Relaxed surfaces of YSb2Li3 (P-3m1)

Miller indices refer to the conventional cell with roughly a = 4.5 Å, c = 7.1 Å. A slab's termination, or an adsorbate's site, needn't be the most stable one. Unless it was free, the lattice is the bulk crystal's, which may come from another functional.

A (0001) slab (12 Li, 8 Sb and 4 Y atoms), relaxed in r2SCAN+rVV10:
24
Lattice="4.5176 0 0 0 7.8247 0 0 0 29.615" pbc="T T F"
Li 0 7.776 8.114
Li 0 2.752 8.662
Li 2.259 6.413 8.978
Sb 2.259 1.263 9.299
Sb 0 5.261 9.497
Y 2.259 3.892 11.174
Y 0 0.007 11.286
Sb 0 2.61 12.992
Sb 2.259 6.521 13.025
Li 0 5.214 13.73
Li 2.259 1.306 13.772
Li 2.259 3.942 14.779
Li 0 7.795 14.836
Li 0 2.606 15.843
Li 2.259 6.523 15.885
Sb 2.259 1.303 16.623
Sb 0 5.216 16.59
Y 2.259 3.905 18.329
Y 0 0.02 18.441
Sb 2.259 6.476 20.118
Sb 0 2.649 20.316
Li 0 5.324 20.637
Li 2.259 1.161 20.953
Li 2.259 3.961 21.501

A (0001) slab (6 Li, 4 Sb and 2 Y atoms), relaxed in r2SCAN+rVV10 with the first 5 atoms held:
12
Lattice="4.5176 0 0 -2.2588 3.9124 0 0 0 28.5598" pbc="T T F"
Sb 0 2.608 13.011
Li 2.259 1.304 13.752
Li 0 0 14.808
Li 0 2.608 15.863
Sb 2.259 1.304 16.604
Li 0 0 8.065
Sb 2.259 1.304 9.268
Li 0 2.608 9.357
Y 0 0 11.329
Y 0 0 18.475
Sb 0 2.608 20.102
Li 2.259 1.304 20.984

A (01-11) slab (30 Li, 20 Sb and 10 Y atoms), relaxed in r2SCAN+rVV10:
60
Lattice="8.464 0 0 2.4113 8.7075 0 0 0 32.4649" pbc="T T F"
Li 5.455 7.868 8.094
Li 5.205 1.049 8.271
Li 6.326 5.13 8.255
Sb 8.178 7.102 8.957
Sb 7.123 2.722 9.067
Y 1.216 4.358 9.548
Sb 2.692 1.55 9.558
Sb 3.912 5.995 9.552
Y 10.849 8.705 9.605
Li 4.578 3.42 10.135
Li 5.768 7.776 10.552
Li 5.402 0.902 11.044
Li 6.602 5.15 11.019
Li 7.536 2.603 11.744
Li 8.67 6.971 11.697
Sb 8.135 0.078 12.589
Sb 9.368 4.451 12.553
Y 2.431 1.672 12.774
Y 3.633 6.024 12.777
Sb 5.107 3.274 13.015
Sb 6.325 7.623 13.134
Li 5.721 0.777 13.893
Li 6.932 5.094 13.873
Li 7.858 2.505 14.519
Li 9.042 6.877 14.506
Li 1.483 4.284 15.184
Li 2.687 8.624 15.192
Sb 2.117 1.756 15.923
Sb 3.324 6.113 15.938
Y 4.822 3.355 16.205
Y 6.029 7.703 16.26
Sb 6.322 0.595 16.542
Sb 7.526 4.945 16.526
Li 8.163 2.434 17.273
Li 9.368 6.774 17.281
Li 2.993 8.553 17.946
Li 1.808 4.181 17.959
Li 2.718 1.573 18.572
Li 3.919 5.964 18.592
Sb 4.526 3.435 19.331
Sb 5.744 7.784 19.449
Y 6.009 0.678 19.691
Y 7.218 5.034 19.688
Sb 8.768 2.273 19.876
Sb 9.947 6.607 19.911
Li 3.315 8.455 20.721
Li 2.181 4.087 20.767
Li 3.037 1.449 21.421
Li 4.249 5.909 21.445
Li 5.082 3.283 21.913
Li 6.273 7.638 22.33
Sb 5.748 0.801 22.907
Y 8.465 2.353 22.86
Sb 6.938 5.063 22.912
Y 9.635 6.7 22.917
Sb 3.727 8.336 23.398
Sb 2.672 3.956 23.508
Li 3.235 1.302 24.194
Li 4.524 5.928 24.21
Li 5.396 3.19 24.371

A (01-12) slab (15 Li, 10 Sb and 5 Y atoms), relaxed in r2SCAN+rVV10:
30
Lattice="4.5176 0 0 0 10.6045 0 0 0 26.7321" pbc="T T F"
Sb 2.259 2.14 7.681
Li 0 3.406 7.96
Li 0 7.112 8.123
Y 0 0.102 8.257
Li 2.259 5.099 8.349
Sb 2.259 8.499 8.428
Sb 0 5.071 10.186
Li 2.259 6.59 10.582
Y 2.259 2.853 10.724
Li 0 8.206 10.684
Li 2.259 9.837 10.835
Sb 0 0.706 11.235
Sb 2.259 7.914 12.953
Li 0 9.367 13.258
Li 2.259 0.471 13.366
Y 0 5.774 13.366
Li 0 2.18 13.474
Sb 2.259 3.633 13.78
Sb 0 0.237 15.497
Li 2.259 1.71 15.897
Li 0 3.341 16.048
Y 2.259 8.694 16.008
Li 2.259 4.957 16.151
Sb 0 6.476 16.546
Sb 2.259 3.049 18.304
Li 2.259 6.448 18.383
Y 0 0.84 18.475
Li 0 4.435 18.609
Li 0 8.142 18.772
Sb 2.259 9.408 19.051

A (01-13) slab (36 Li, 24 Sb and 12 Y atoms), relaxed in r2SCAN+rVV10:
72
Lattice="9.0352 0 0 -2.2588 13.7473 0 0 0 27.5218" pbc="T T F"
Li 2.394 0.088 7.777
Li 6.638 0.089 7.783
Sb 2.257 12.273 7.898
Sb 6.774 12.498 7.853
Li -0.003 1.628 8.061
Y -0.033 10.549 8.802
Y 4.547 10.549 8.8
Li -0.004 6.992 9.394
Li 4.518 6.973 9.371
Sb 2.258 8.356 9.409
Sb 6.774 8.38 9.41
Sb 2.224 2.085 9.78
Sb 6.809 2.084 9.793
Li 4.516 3.335 9.956
Li 2.204 5.107 9.968
Li 6.828 5.077 9.987
Li -0.001 3.232 10.441
Y 2.258 13.734 10.594
Y 6.775 13.683 10.727
Li 2.256 10.207 11.45
Li 6.776 10.187 11.515
Li 4.493 8.591 11.639
Sb 0.004 11.713 11.614
Sb 4.511 11.711 11.613
Li 0.024 8.584 11.664
Sb 4.524 5.368 11.801
Sb -0.008 5.412 11.877
Li 2.269 6.95 11.885
Li 6.765 6.979 11.884
Y 2.29 3.3 12.773
Y 6.749 3.311 12.801
Li -0.006 13.569 13.543
Li 4.524 13.569 13.543
Sb -0.001 1.323 13.584
Sb 4.519 1.296 13.556
Li 2.26 11.904 13.716
Li 6.775 11.864 13.806
Sb 2.26 8.698 13.938
Sb 6.775 8.725 13.966
Li 0.006 10.199 13.979
Li 4.511 10.199 13.979
Y -0.031 6.721 14.749
Y 4.545 6.71 14.721
Li 4.529 3.042 15.638
Li -0.01 3.071 15.637
Sb 2.266 4.609 15.645
Sb 6.77 4.653 15.721
Li 2.235 1.436 15.858
Li 6.801 1.429 15.883
Sb -0.004 12.055 15.907
Sb 4.524 12.057 15.909
Li 2.259 13.581 16.007
Li 6.779 13.561 16.072
Y 2.26 10.085 16.795
Y 6.778 10.034 16.928
Li 2.26 6.789 17.081
Li 4.466 4.944 17.535
Li 0.055 4.913 17.554
Li 6.778 6.686 17.565
Sb 0.035 7.936 17.742
Sb 4.485 7.937 17.729
Sb 4.52 1.641 18.112
Sb 0.001 1.664 18.113
Li 2.263 3.028 18.127
Li 6.776 3.048 18.151
Y 0.033 13.219 18.719
Y 4.488 13.219 18.722
Li 2.262 8.393 19.461
Sb 6.778 11.496 19.624
Li -0.135 9.933 19.745
Li 4.656 9.932 19.738
Sb 2.261 11.27 19.669
